Relaxed surfaces of Ir6ZnGa5 (Immm)

Miller indices refer to the conventional cell with roughly a = 4.3 Å, b = 6.1 Å, c = 13.0 Å. A slab's termination, or an adsorbate's site, needn't be the most stable one. Unless it was free, the lattice is the bulk crystal's, which may come from another functional.

A (100) slab (20 Ga, 24 Ir and 4 Zn atoms), relaxed in RPBE:
48
Lattice="6.1393 0 0 0 13.0032 0 0 0 20.8202" pbc="T T F"
Ga 3.07 2.165 6.941
Zn 3.07 6.502 6.939
Ga 3.07 10.838 6.941
Ga 0 2.124 6.999
Ga 0 6.502 6.992
Ga 0 10.879 6.999
Ir 1.567 0 7.277
Ir 4.572 0 7.277
Ir 1.521 4.285 7.275
Ir 4.619 4.285 7.275
Ir 1.521 8.718 7.275
Ir 4.619 8.718 7.275
Zn 0 0 9.338
Ga 3.07 0 9.346
Ga 0 4.321 9.318
Ga 3.07 4.365 9.309
Ir 1.515 6.502 9.344
Ir 4.624 6.502 9.344
Ga 3.07 8.638 9.309
Ga 0 8.682 9.318
Ir 1.545 2.17 9.394
Ir 4.595 2.17 9.394
Ir 1.545 10.833 9.394
Ir 4.595 10.833 9.394
Ir 1.525 4.332 11.427
Ir 4.614 4.332 11.427
Ir 1.525 8.672 11.427
Ir 4.614 8.672 11.427
Ir 1.555 0 11.476
Ir 4.584 0 11.476
Ga 0 2.136 11.511
Ga 3.07 2.18 11.502
Ga 0 6.502 11.474
Zn 3.07 6.502 11.482
Ga 3.07 10.823 11.502
Ga 0 10.867 11.511
Ir 1.549 2.216 13.545
Ir 4.59 2.216 13.545
Ir 1.503 6.502 13.543
Ir 4.637 6.502 13.543
Ir 1.549 10.787 13.545
Ir 4.59 10.787 13.545
Ga 3.07 0 13.828
Ga 3.07 4.377 13.821
Ga 3.07 8.626 13.821
Zn 0 0 13.881
Ga 0 4.337 13.879
Ga 0 8.666 13.879

A (100) slab with H added as an adsorbate (20 Ga, 1 H, 24 Ir and 4 Zn atoms), relaxed in RPBE with the first 24 atoms held:
49
Lattice="6.1393 0 0 0 13.0032 0 0 0 20.8202" pbc="T T F"
Ga 0 2.124 5.749
Ga 3.07 2.165 5.691
Ga 0 6.502 5.742
Zn 3.07 6.502 5.689
Ga 3.07 10.838 5.691
Ga 0 10.879 5.749
Ir 1.567 0 6.027
Ir 4.572 0 6.027
Ir 1.521 4.285 6.025
Ir 4.619 4.285 6.025
Ir 1.521 8.718 6.025
Ir 4.619 8.718 6.025
Zn 0 0 8.088
Ga 3.07 0 8.096
Ir 1.545 2.17 8.144
Ir 4.595 2.17 8.144
Ga 0 4.321 8.068
Ga 3.07 4.365 8.059
Ir 1.515 6.502 8.094
Ir 4.624 6.502 8.094
Ga 3.07 8.638 8.059
Ga 0 8.682 8.068
Ir 1.545 10.833 8.144
Ir 4.595 10.833 8.144
Ir 1.555 0 10.225
Ir 4.583 0 10.24
Ga 3.067 2.187 10.25
Ir 4.611 4.34 10.18
Ir 1.521 4.36 10.184
Ga 0 6.502 10.24
Zn 3.068 6.502 10.241
Ir 1.521 8.643 10.184
Ir 4.611 8.663 10.18
Ga 3.067 10.816 10.25
Ga 0 2.14 10.252
Ga 0 10.863 10.252
Ir 1.541 2.207 12.28
Ir 4.595 2.226 12.29
Ir 4.636 6.502 12.292
Ir 1.541 10.796 12.28
Ir 4.595 10.777 12.29
Ir 1.542 6.502 12.403
Ga 3.069 0 12.579
Zn 6.136 0 12.636
Ga 0.014 4.339 12.603
Ga 3.061 4.353 12.567
Ga 0.014 8.664 12.603
Ga 3.061 8.651 12.567
H 1.543 6.502 14.008

A (100) slab with H added as an adsorbate (20 Ga, 1 H, 24 Ir and 4 Zn atoms), relaxed in RPBE with the first 24 atoms held:
49
Lattice="6.1393 0 0 0 13.0032 0 0 0 20.8202" pbc="T T F"
Ga 0 2.124 5.749
Ga 3.07 2.165 5.691
Ga 0 6.502 5.742
Zn 3.07 6.502 5.689
Ga 3.07 10.838 5.691
Ga 0 10.879 5.749
Ir 1.567 0 6.027
Ir 4.572 0 6.027
Ir 1.521 4.285 6.025
Ir 4.619 4.285 6.025
Ir 1.521 8.718 6.025
Ir 4.619 8.718 6.025
Zn 0 0 8.088
Ga 3.07 0 8.096
Ir 1.545 2.17 8.144
Ir 4.595 2.17 8.144
Ga 0 4.321 8.068
Ga 3.07 4.365 8.059
Ir 1.515 6.502 8.094
Ir 4.624 6.502 8.094
Ga 3.07 8.638 8.059
Ga 0 8.682 8.068
Ir 1.545 10.833 8.144
Ir 4.595 10.833 8.144
Ga 3.07 2.178 10.239
Ir 1.526 4.335 10.172
Ir 4.613 4.335 10.172
Ga 0 6.496 10.223
Zn 3.07 6.507 10.224
Ir 1.523 8.677 10.185
Ir 4.617 8.677 10.185
Ir 1.55 12.996 10.24
Ir 4.589 12.996 10.24
Ga 0 2.146 10.259
Ga 3.07 10.829 10.254
Ga 0 10.864 10.265
Ir 1.569 2.232 12.286
Ir 4.57 2.232 12.286
Ir 1.518 6.48 12.289
Ir 4.621 6.48 12.289
Ir 1.546 10.756 12.341
Ir 4.594 10.756 12.341
Ga 3.07 0.001 12.598
Zn 0 0.114 12.588
Ga 0 4.331 12.633
Ga 3.07 4.374 12.594
Ga 0 8.589 12.576
Ga 3.07 8.603 12.617
H 0 11.188 13.264

A (100) slab with CO added as an adsorbate (1 C, 20 Ga, 24 Ir, 1 O and 4 Zn atoms), relaxed in RPBE with the first 24 atoms held:
50
Lattice="6.1393 0 0 0 13.0032 0 0 0 20.8202" pbc="T T F"
Ga 0 2.124 5.749
Ga 3.07 2.165 5.691
Ga 0 6.502 5.742
Zn 3.07 6.502 5.689
Ga 3.07 10.838 5.691
Ga 0 10.879 5.749
Ir 1.567 0 6.027
Ir 4.572 0 6.027
Ir 1.521 4.285 6.025
Ir 4.619 4.285 6.025
Ir 1.521 8.718 6.025
Ir 4.619 8.718 6.025
Zn 0 0 8.088
Ga 3.07 0 8.096
Ir 1.545 2.17 8.144
Ir 4.595 2.17 8.144
Ga 0 4.321 8.068
Ga 3.07 4.365 8.059
Ir 1.515 6.502 8.094
Ir 4.624 6.502 8.094
Ga 3.07 8.638 8.059
Ga 0 8.682 8.068
Ir 1.545 10.833 8.144
Ir 4.595 10.833 8.144
Ir 1.551 0.001 10.227
Ir 1.522 4.328 10.182
Ir 4.615 4.263 10.228
Zn 3.078 6.491 10.222
Ga 6.135 6.499 10.214
Ir 1.527 8.667 10.174
Ir 4.611 8.668 10.163
Ga 3.071 10.818 10.242
Ga 6.134 10.863 10.248
Ir 4.585 0.052 10.264
Ga 0.003 2.134 10.275
Ga 3.078 2.175 10.266
Ir 1.567 2.218 12.287
Ir 1.51 6.538 12.284
Ir 4.64 6.542 12.28
Ir 1.539 10.767 12.283
Ir 4.592 10.781 12.277
Ga 3.061 4.444 12.529
Ga 3.045 12.949 12.519
Ir 4.613 2.276 12.573
Ga 0.026 4.409 12.576
Ga 3.074 8.644 12.589
Zn 0.01 12.966 12.585
Ga 6.135 8.676 12.661
C 4.648 2.094 14.424
O 4.667 2.018 15.586

A (100) slab with CO added as an adsorbate (1 C, 20 Ga, 24 Ir, 1 O and 4 Zn atoms), relaxed in RPBE with the first 24 atoms held:
50
Lattice="6.1393 0 0 0 13.0032 0 0 0 20.8202" pbc="T T F"
Ga 0 2.124 5.749
Ga 3.07 2.165 5.691
Ga 0 6.502 5.742
Zn 3.07 6.502 5.689
Ga 3.07 10.838 5.691
Ga 0 10.879 5.749
Ir 1.567 0 6.027
Ir 4.572 0 6.027
Ir 1.521 4.285 6.025
Ir 4.619 4.285 6.025
Ir 1.521 8.718 6.025
Ir 4.619 8.718 6.025
Zn 0 0 8.088
Ga 3.07 0 8.096
Ir 1.545 2.17 8.144
Ir 4.595 2.17 8.144
Ga 0 4.321 8.068
Ga 3.07 4.365 8.059
Ir 1.515 6.502 8.094
Ir 4.624 6.502 8.094
Ga 3.07 8.638 8.059
Ga 0 8.682 8.068
Ir 1.545 10.833 8.144
Ir 4.595 10.833 8.144
Ir 1.557 0.026 10.244
Ir 4.582 0.026 10.244
Ir 1.528 4.298 10.202
Ir 4.611 4.298 10.202
Ga 0 6.509 10.224
Zn 3.07 6.485 10.207
Ir 1.527 8.667 10.168
Ir 4.612 8.667 10.168
Ga 3.07 10.83 10.233
Ga 0 2.133 10.26
Ga 3.07 2.173 10.287
Ga 0 10.857 10.258
Ir 1.55 6.541 12.28
Ir 4.589 6.541 12.28
Ir 1.578 10.761 12.281
Ir 4.561 10.761 12.281
Ir 1.424 2.219 12.426
Ir 4.716 2.22 12.428
Ga 0 4.502 12.51
Ga 3.07 0.017 12.599
Ga 3.069 4.356 12.62
Ga 3.069 8.643 12.625
Ga 0 8.667 12.63
Zn 0 12.839 12.556
C 0.003 2.069 13.938
O 0.004 2.002 15.125

A (100) slab with S added as an adsorbate (20 Ga, 24 Ir, 1 S and 4 Zn atoms), relaxed in RPBE with the first 24 atoms held:
49
Lattice="6.1393 0 0 0 13.0032 0 0 0 20.8202" pbc="T T F"
Ga 0 2.124 5.749
Ga 3.07 2.165 5.691
Ga 0 6.502 5.742
Zn 3.07 6.502 5.689
Ga 3.07 10.838 5.691
Ga 0 10.879 5.749
Ir 1.567 0 6.027
Ir 4.572 0 6.027
Ir 1.521 4.285 6.025
Ir 4.619 4.285 6.025
Ir 1.521 8.718 6.025
Ir 4.619 8.718 6.025
Zn 0 0 8.088
Ga 3.07 0 8.096
Ir 1.545 2.17 8.144
Ir 4.595 2.17 8.144
Ga 0 4.321 8.068
Ga 3.07 4.365 8.059
Ir 1.515 6.502 8.094
Ir 4.624 6.502 8.094
Ga 3.07 8.638 8.059
Ga 0 8.682 8.068
Ir 1.545 10.833 8.144
Ir 4.595 10.833 8.144
Ga 0 2.118 10.191
Ir 1.531 4.341 10.156
Ir 4.609 4.34 10.157
Ga 0 6.501 10.225
Zn 3.07 6.502 10.211
Ir 1.521 8.676 10.178
Ir 4.619 8.676 10.178
Ga 0 10.874 10.233
Ga 3.07 2.2 10.262
Ga 3.07 10.823 10.314
Ir 1.582 12.977 10.298
Ir 4.557 12.977 10.298
Ir 1.426 2.309 12.269
Ir 4.714 2.309 12.269
Ir 1.517 6.421 12.288
Ir 4.622 6.421 12.288
Ir 1.465 10.567 12.378
Ir 4.674 10.567 12.378
Ga 3.07 8.461 12.496
Zn 0 12.968 12.549
Ga 3.07 0.419 12.63
Ga 3.07 4.324 12.583
Ga 0 4.405 12.792
Ga 0 8.471 12.761
S 3.07 11.465 13.87

A (100) slab with S added as an adsorbate (20 Ga, 24 Ir, 1 S and 4 Zn atoms), relaxed in RPBE with the first 24 atoms held:
49
Lattice="6.1393 0 0 0 13.0032 0 0 0 20.8202" pbc="T T F"
Ga 0 2.124 5.749
Ga 3.07 2.165 5.691
Ga 0 6.502 5.742
Zn 3.07 6.502 5.689
Ga 3.07 10.838 5.691
Ga 0 10.879 5.749
Ir 1.567 0 6.027
Ir 4.572 0 6.027
Ir 1.521 4.285 6.025
Ir 4.619 4.285 6.025
Ir 1.521 8.718 6.025
Ir 4.619 8.718 6.025
Zn 0 0 8.088
Ga 3.07 0 8.096
Ir 1.545 2.17 8.144
Ir 4.595 2.17 8.144
Ga 0 4.321 8.068
Ga 3.07 4.365 8.059
Ir 1.515 6.502 8.094
Ir 4.624 6.502 8.094
Ga 3.07 8.638 8.059
Ga 0 8.682 8.068
Ir 1.545 10.833 8.144
Ir 4.595 10.833 8.144
Ga 3.07 2.173 10.196
Ir 1.519 4.337 10.16
Ir 4.621 4.337 10.16
Ga 0 6.503 10.199
Zn 3.07 6.502 10.227
Ir 1.533 8.688 10.187
Ir 4.606 8.688 10.187
Ga 3.07 10.836 10.242
Ga 0 2.142 10.286
Ga 0 10.866 10.302
Ir 1.534 12.982 10.274
Ir 4.605 12.982 10.274
Ir 1.647 2.306 12.273
Ir 4.492 2.306 12.273
Ir 1.491 6.435 12.283
Ir 4.648 6.435 12.283
Ir 1.581 10.628 12.391
Ir 4.558 10.628 12.391
Ga 3.07 0 12.51
Ga 0 4.296 12.649
Ga 0 8.515 12.557
Ga 3.07 8.489 12.614
Ga 3.07 4.434 12.67
Zn 0 0.413 12.835
S 0 11.419 13.962

A (100) slab (20 Ga, 24 Ir and 4 Zn atoms), relaxed in RPBE with the first 24 atoms held:
48
Lattice="6.1393 0 0 0 13.0032 0 0 0 20.8202" pbc="T T F"
Ga 0 2.124 5.749
Ga 3.07 2.165 5.691
Ga 0 6.502 5.742
Zn 3.07 6.502 5.689
Ga 3.07 10.838 5.691
Ga 0 10.879 5.749
Ir 1.567 0 6.027
Ir 4.572 0 6.027
Ir 1.521 4.285 6.025
Ir 4.619 4.285 6.025
Ir 1.521 8.718 6.025
Ir 4.619 8.718 6.025
Zn 0 0 8.088
Ga 3.07 0 8.096
Ir 1.545 2.17 8.144
Ir 4.595 2.17 8.144
Ga 0 4.321 8.068
Ga 3.07 4.365 8.059
Ir 1.515 6.502 8.094
Ir 4.624 6.502 8.094
Ga 3.07 8.638 8.059
Ga 0 8.682 8.068
Ir 1.545 10.833 8.144
Ir 4.595 10.833 8.144
Ga 3.07 2.18 10.249
Ir 1.525 4.332 10.179
Ir 4.614 4.332 10.179
Ga 0 6.5 10.226
Zn 3.07 6.5 10.227
Ir 1.525 8.668 10.179
Ir 4.615 8.668 10.179
Ga 3.07 10.821 10.249
Ir 1.555 13.002 10.231
Ir 4.584 13.002 10.231
Ga 0 2.134 10.258
Ga 0 10.866 10.259
Ir 1.547 2.217 12.291
Ir 4.592 2.217 12.291
Ir 1.507 6.499 12.292
Ir 4.632 6.499 12.292
Ir 1.549 10.781 12.291
Ir 4.591 10.781 12.291
Ga 3.07 -0.001 12.582
Ga 0 4.339 12.63
Ga 3.07 4.372 12.57
Ga 3.07 8.624 12.569
Ga 0 8.66 12.629
Zn 0 13 12.632

A (100) slab with O added as an adsorbate (20 Ga, 24 Ir, 1 O and 4 Zn atoms), relaxed in RPBE with the first 24 atoms held:
49
Lattice="6.1393 0 0 0 13.0032 0 0 0 20.8202" pbc="T T F"
Ga 0 2.124 5.749
Ga 3.07 2.165 5.691
Ga 0 6.502 5.742
Zn 3.07 6.502 5.689
Ga 3.07 10.838 5.691
Ga 0 10.879 5.749
Ir 1.567 0 6.027
Ir 4.572 0 6.027
Ir 1.521 4.285 6.025
Ir 4.619 4.285 6.025
Ir 1.521 8.718 6.025
Ir 4.619 8.718 6.025
Zn 0 0 8.088
Ga 3.07 0 8.096
Ir 1.545 2.17 8.144
Ir 4.595 2.17 8.144
Ga 0 4.321 8.068
Ga 3.07 4.365 8.059
Ir 1.515 6.502 8.094
Ir 4.624 6.502 8.094
Ga 3.07 8.638 8.059
Ga 0 8.682 8.068
Ir 1.545 10.833 8.144
Ir 4.595 10.833 8.144
Ga 0 2.132 10.207
Ir 1.531 4.34 10.162
Ir 4.608 4.34 10.162
Ga 0 6.494 10.215
Zn 3.07 6.502 10.22
Ir 1.517 8.673 10.191
Ir 4.622 8.673 10.191
Ga 0 10.875 10.241
Ga 3.07 2.2 10.257
Ga 3.07 10.824 10.253
Ir 1.574 12.98 10.288
Ir 4.565 12.98 10.288
Ir 1.458 2.287 12.279
Ir 4.681 2.287 12.279
Ir 1.501 6.424 12.289
Ir 4.638 6.424 12.289
Ir 1.509 10.618 12.337
Ir 4.63 10.618 12.337
Zn 0 -0.001 12.545
Ga 3.07 8.455 12.524
Ga 3.07 0.352 12.596
Ga 3.07 4.335 12.585
Ga 0 8.517 12.677
Ga 0 4.374 12.774
O 3.07 11.584 13.377

A (100) slab with O added as an adsorbate (20 Ga, 24 Ir, 1 O and 4 Zn atoms), relaxed in RPBE with the first 24 atoms held:
49
Lattice="6.1393 0 0 0 13.0032 0 0 0 20.8202" pbc="T T F"
Ga 0 2.124 5.749
Ga 3.07 2.165 5.691
Ga 0 6.502 5.742
Zn 3.07 6.502 5.689
Ga 3.07 10.838 5.691
Ga 0 10.879 5.749
Ir 1.567 0 6.027
Ir 4.572 0 6.027
Ir 1.521 4.285 6.025
Ir 4.619 4.285 6.025
Ir 1.521 8.718 6.025
Ir 4.619 8.718 6.025
Zn 0 0 8.088
Ga 3.07 0 8.096
Ir 1.545 2.17 8.144
Ir 4.595 2.17 8.144
Ga 0 4.321 8.068
Ga 3.07 4.365 8.059
Ir 1.515 6.502 8.094
Ir 4.624 6.502 8.094
Ga 3.07 8.638 8.059
Ga 0 8.682 8.068
Ir 1.545 10.833 8.144
Ir 4.595 10.833 8.144
Ga 3.056 2.178 10.243
Ir 1.519 4.319 10.191
Ir 4.611 4.324 10.184
Ga 0.003 6.497 10.211
Zn 3.067 6.494 10.225
Ir 1.528 8.655 10.162
Ir 4.614 8.66 10.175
Ga 3.072 10.824 10.244
Ga 6.136 10.869 10.246
Ir 1.564 0.004 10.27
Ga 0.005 2.136 10.256
Ir 4.593 12.998 10.264
Ir 4.573 2.184 12.256
Ir 1.544 2.285 12.306
Ir 1.496 6.496 12.286
Ir 4.637 6.472 12.286
Ir 1.529 10.612 12.269
Ir 4.594 10.736 12.289
Ga 3.06 4.381 12.519
Ga 6.136 4.333 12.585
Ga 3.091 8.563 12.597
Ga 6.106 8.594 12.682
Ga 3.13 12.856 12.654
Zn 6.127 12.883 12.698
O 1.638 0.657 13.614

A (100) slab with O added as an adsorbate (20 Ga, 24 Ir, 1 O and 4 Zn atoms), relaxed in RPBE with the first 24 atoms held:
49
Lattice="6.1393 0 0 0 13.0032 0 0 0 20.8202" pbc="T T F"
Ga 0 2.124 5.749
Ga 3.07 2.165 5.691
Ga 0 6.502 5.742
Zn 3.07 6.502 5.689
Ga 3.07 10.838 5.691
Ga 0 10.879 5.749
Ir 1.567 0 6.027
Ir 4.572 0 6.027
Ir 1.521 4.285 6.025
Ir 4.619 4.285 6.025
Ir 1.521 8.718 6.025
Ir 4.619 8.718 6.025
Zn 0 0 8.088
Ga 3.07 0 8.096
Ir 1.545 2.17 8.144
Ir 4.595 2.17 8.144
Ga 0 4.321 8.068
Ga 3.07 4.365 8.059
Ir 1.515 6.502 8.094
Ir 4.624 6.502 8.094
Ga 3.07 8.638 8.059
Ga 0 8.682 8.068
Ir 1.545 10.833 8.144
Ir 4.595 10.833 8.144
Ga 3.067 2.176 10.238
Ir 1.529 4.319 10.162
Ir 4.614 4.33 10.177
Zn 3.069 6.506 10.226
Ga 6.136 6.506 10.209
Ir 4.614 8.662 10.172
Ga 3.07 10.825 10.244
Ir 1.554 12.994 10.232
Ir 4.586 12.989 10.244
Ga 0.001 2.133 10.251
Ir 1.523 8.69 10.26
Ga 0.01 10.871 10.254
Ir 1.548 2.211 12.287
Ir 4.582 2.191 12.286
Ir 1.492 6.313 12.264
Ir 4.645 6.467 12.292
Ir 4.604 10.684 12.263
Ir 1.567 10.918 12.292
Ga 3.071 0.014 12.55
Zn 6.122 0.012 12.6
Ga 3.098 4.314 12.615
Ga 3.068 8.508 12.624
Ga 6.106 4.266 12.684
Ga 6.136 8.568 12.692
O 1.565 9.288 13.664

A (100) slab with O2H added as an adsorbate (20 Ga, 1 H, 24 Ir, 2 O and 4 Zn atoms), relaxed in RPBE with the first 24 atoms held:
51
Lattice="6.1393 0 0 0 13.0032 0 0 0 20.8202" pbc="T T F"
Ga 0 2.124 5.749
Ga 3.07 2.165 5.691
Ga 0 6.502 5.742
Zn 3.07 6.502 5.689
Ga 3.07 10.838 5.691
Ga 0 10.879 5.749
Ir 1.567 0 6.027
Ir 4.572 0 6.027
Ir 1.521 4.285 6.025
Ir 4.619 4.285 6.025
Ir 1.521 8.718 6.025
Ir 4.619 8.718 6.025
Zn 0 0 8.088
Ga 3.07 0 8.096
Ir 1.545 2.17 8.144
Ir 4.595 2.17 8.144
Ga 0 4.321 8.068
Ga 3.07 4.365 8.059
Ir 1.515 6.502 8.094
Ir 4.624 6.502 8.094
Ga 3.07 8.638 8.059
Ga 0 8.682 8.068
Ir 1.545 10.833 8.144
Ir 4.595 10.833 8.144
Ga 3.043 2.182 10.248
Ir 1.52 4.32 10.188
Ir 4.612 4.326 10.186
Zn 3.067 6.493 10.224
Ga 6.139 6.496 10.213
Ir 1.527 8.655 10.163
Ir 4.613 8.661 10.173
Ga 3.07 10.815 10.237
Ga 0.003 10.86 10.244
Ir 4.597 12.995 10.226
Ir 1.56 0.014 10.319
Ga 0.004 2.138 10.261
Ir 4.55 2.169 12.254
Ir 1.519 2.379 12.326
Ir 1.496 6.53 12.285
Ir 4.632 6.499 12.287
Ir 1.544 10.703 12.272
Ir 4.597 10.723 12.283
Ga 3.07 4.419 12.551
Ga 6.103 4.376 12.621
Ga 3.073 8.601 12.599
Ga 3.135 12.898 12.56
Zn 6.083 12.918 12.637
Ga 6.133 8.634 12.674
O 1.546 0.809 13.828
O 1.487 1.191 15.3
H 2.321 1.698 15.369

A (100) slab with O2H added as an adsorbate (20 Ga, 1 H, 24 Ir, 2 O and 4 Zn atoms), relaxed in RPBE with the first 24 atoms held:
51
Lattice="6.1393 0 0 0 13.0032 0 0 0 20.8202" pbc="T T F"
Ga 0 2.124 5.749
Ga 3.07 2.165 5.691
Ga 0 6.502 5.742
Zn 3.07 6.502 5.689
Ga 3.07 10.838 5.691
Ga 0 10.879 5.749
Ir 1.567 0 6.027
Ir 4.572 0 6.027
Ir 1.521 4.285 6.025
Ir 4.619 4.285 6.025
Ir 1.521 8.718 6.025
Ir 4.619 8.718 6.025
Zn 0 0 8.088
Ga 3.07 0 8.096
Ir 1.545 2.17 8.144
Ir 4.595 2.17 8.144
Ga 0 4.321 8.068
Ga 3.07 4.365 8.059
Ir 1.515 6.502 8.094
Ir 4.624 6.502 8.094
Ga 3.07 8.638 8.059
Ga 0 8.682 8.068
Ir 1.545 10.833 8.144
Ir 4.595 10.833 8.144
Ir 4.586 0.007 10.223
Ga 0.001 2.143 10.242
Ga 3.068 2.191 10.242
Ir 1.527 4.349 10.164
Ir 4.614 4.342 10.174
Ga 0.001 6.509 10.212
Zn 3.067 6.511 10.227
Ir 1.518 8.686 10.189
Ir 4.61 8.676 10.185
Ga 3.05 10.822 10.248
Ga 0.013 10.865 10.263
Ir 1.564 12.991 10.312
Ir 4.574 10.826 12.249
Ir 1.534 2.287 12.274
Ir 4.598 2.273 12.286
Ir 1.495 6.473 12.286
Ir 4.641 6.501 12.288
Ir 1.552 10.634 12.331
Ga 3.13 0.113 12.588
Zn 6.092 0.067 12.577
Ga 3.071 4.398 12.59
Ga 3.08 8.576 12.554
Ga 6.118 8.636 12.616
Ga 6.134 4.363 12.675
O 1.723 12.162 13.867
O 2.145 11.675 15.258
H 1.351 11.957 15.755

A (100) slab with O2H added as an adsorbate (20 Ga, 1 H, 24 Ir, 2 O and 4 Zn atoms), relaxed in RPBE with the first 24 atoms held:
51
Lattice="6.1393 0 0 0 13.0032 0 0 0 20.8202" pbc="T T F"
Ga 0 2.124 5.749
Ga 3.07 2.165 5.691
Ga 0 6.502 5.742
Zn 3.07 6.502 5.689
Ga 3.07 10.838 5.691
Ga 0 10.879 5.749
Ir 1.567 0 6.027
Ir 4.572 0 6.027
Ir 1.521 4.285 6.025
Ir 4.619 4.285 6.025
Ir 1.521 8.718 6.025
Ir 4.619 8.718 6.025
Zn 0 0 8.088
Ga 3.07 0 8.096
Ir 1.545 2.17 8.144
Ir 4.595 2.17 8.144
Ga 0 4.321 8.068
Ga 3.07 4.365 8.059
Ir 1.515 6.502 8.094
Ir 4.624 6.502 8.094
Ga 3.07 8.638 8.059
Ga 0 8.682 8.068
Ir 1.545 10.833 8.144
Ir 4.595 10.833 8.144
Ir 1.55 0.004 10.233
Ir 4.582 0.028 10.228
Ir 1.525 4.332 10.163
Ga 0 6.502 10.214
Zn 3.072 6.502 10.211
Ir 1.524 8.674 10.17
Ir 4.612 8.677 10.164
Ga 3.072 10.829 10.241
Ga 6.125 2.142 10.276
Ga 3.085 2.18 10.259
Ir 4.633 4.31 10.256
Ga 6.138 10.871 10.254
Ir 1.538 2.256 12.265
Ir 1.507 6.529 12.27
Ir 4.63 6.565 12.266
Ir 1.56 10.764 12.288
Ir 4.59 10.755 12.284
Ir 4.586 2.01 12.373
Ga 3.053 4.406 12.45
Ga 3.067 8.633 12.598
Zn 0.033 12.921 12.609
Ga 3.045 12.937 12.576
Ga 0.005 8.675 12.654
Ga 0.041 4.413 12.778
O 4.84 2.693 14.505
O 5.384 4.089 14.566
H 5.628 2.188 14.792

A (100) slab with OH added as an adsorbate (20 Ga, 1 H, 24 Ir, 1 O and 4 Zn atoms), relaxed in RPBE with the first 24 atoms held:
50
Lattice="6.1393 0 0 0 13.0032 0 0 0 20.8202" pbc="T T F"
Ga 0 2.124 5.749
Ga 3.07 2.165 5.691
Ga 0 6.502 5.742
Zn 3.07 6.502 5.689
Ga 3.07 10.838 5.691
Ga 0 10.879 5.749
Ir 1.567 0 6.027
Ir 4.572 0 6.027
Ir 1.521 4.285 6.025
Ir 4.619 4.285 6.025
Ir 1.521 8.718 6.025
Ir 4.619 8.718 6.025
Zn 0 0 8.088
Ga 3.07 0 8.096
Ir 1.545 2.17 8.144
Ir 4.595 2.17 8.144
Ga 0 4.321 8.068
Ga 3.07 4.365 8.059
Ir 1.515 6.502 8.094
Ir 4.624 6.502 8.094
Ga 3.07 8.638 8.059
Ga 0 8.682 8.068
Ir 1.545 10.833 8.144
Ir 4.595 10.833 8.144
Ga 3.052 2.181 10.242
Ir 1.519 4.322 10.19
Ir 4.611 4.329 10.185
Ga 0 6.497 10.213
Zn 3.068 6.495 10.226
Ir 1.526 8.654 10.16
Ir 4.614 8.664 10.174
Ga 3.066 10.816 10.239
Ga 0.001 10.863 10.244
Ir 4.593 12.996 10.224
Ir 1.563 0.015 10.328
Ga 0.006 2.138 10.258
Ir 4.563 2.182 12.251
Ir 1.54 2.386 12.305
Ir 1.494 6.531 12.287
Ir 4.637 6.505 12.29
Ir 1.534 10.691 12.274
Ir 4.59 10.745 12.285
Ga 3.077 4.429 12.557
Ga 6.111 4.375 12.621
Ga 3.077 8.602 12.596
Ga 3.119 12.909 12.575
Zn 6.09 12.941 12.613
Ga 6.123 8.638 12.676
O 1.657 0.749 13.854
H 1.824 1.097 14.749
